Relaxed crystal structures

Ti2Ru4SnGe (P4/mmm), relaxed in r2SCAN:
{"group": "P4/mmm", "cell": {"a": 4.343, "c": 6.162}, "sites": [["Sn", "1a", 0, 0, 0], ["Ge", "1d", 0.5, 0.5, 0.5], ["Ti", "1b", 0, 0, 0.5], ["Ti", "1c", 0.5, 0.5, 0], ["Ru", "4i", 0, 0.5, 0.2582]]}

Hf2Ru4SnGe (P4/mmm), relaxed in r2SCAN:
{"group": "P4/mmm", "cell": {"a": 4.461, "c": 6.319}, "sites": [["Sn", "1a", 0, 0, 0], ["Ge", "1d", 0.5, 0.5, 0.5], ["Hf", "1b", 0, 0, 0.5], ["Hf", "1c", 0.5, 0.5, 0], ["Ru", "4i", 0, 0.5, 0.2564]]}

Ti2Ru4SnSi (P4/mmm), relaxed in r2SCAN:
{"group": "P4/mmm", "cell": {"a": 4.31, "c": 6.142}, "sites": [["Sn", "1a", 0, 0, 0], ["Si", "1d", 0.5, 0.5, 0.5], ["Ti", "1b", 0, 0, 0.5], ["Ti", "1c", 0.5, 0.5, 0], ["Ru", "4i", 0, 0.5, 0.2618]]}

Ti2Os4SnGe (P4/mmm), relaxed in r2SCAN:
{"group": "P4/mmm", "cell": {"a": 4.371, "c": 6.206}, "sites": [["Sn", "1a", 0, 0, 0], ["Ge", "1d", 0.5, 0.5, 0.5], ["Ti", "1b", 0, 0, 0.5], ["Ti", "1c", 0.5, 0.5, 0], ["Os", "4i", 0, 0.5, 0.2584]]}

Ru4SnGe2Si (P1), relaxed in r2SCAN:
{"group": "P1", "cell": {"a": 4.899, "b": 4.921, "c": 4.905, "alpha": 88.26, "beta": 88.29, "gamma": 89.26}, "sites": [["Ru", "1a", 0.13, 0.13, 0.13], ["Ru", "1a", 0.3692, 0.8722, 0.6065], ["Ru", "1a", 0.867, 0.6094, 0.3561], ["Ru", "1a", 0.6186, 0.3591, 0.8668], ["Sn", "1a", 0.8404, 0.8379, 0.8292], ["Si", "1a", 0.6631, 0.1647, 0.3223], ["Ge", "1a", 0.1668, 0.3311, 0.6529], ["Ge", "1a", 0.3365, 0.6585, 0.1594]]}

Ti2Ru4SnGe (I41/amd), relaxed in r2SCAN:
{"group": "I4_1/amd", "origin": 1, "cell": {"a": 6.154, "c": 12.275}, "sites": [["Sn", "4a", 0, 0, 0], ["Ge", "4b", 0, 0, 0.5], ["Ti", "8e", 0, 0, 0.2499], ["Ru", "16f", 0.26, 0.25, 0.125]]}

Zr2Ru4PbSn (P4/mmm), relaxed in r2SCAN:
{"group": "P4/mmm", "cell": {"a": 4.576, "c": 6.478}, "sites": [["Sn", "1a", 0, 0, 0], ["Pb", "1d", 0.5, 0.5, 0.5], ["Zr", "1b", 0, 0, 0.5], ["Zr", "1c", 0.5, 0.5, 0], ["Ru", "4i", 0, 0.5, 0.2455]]}
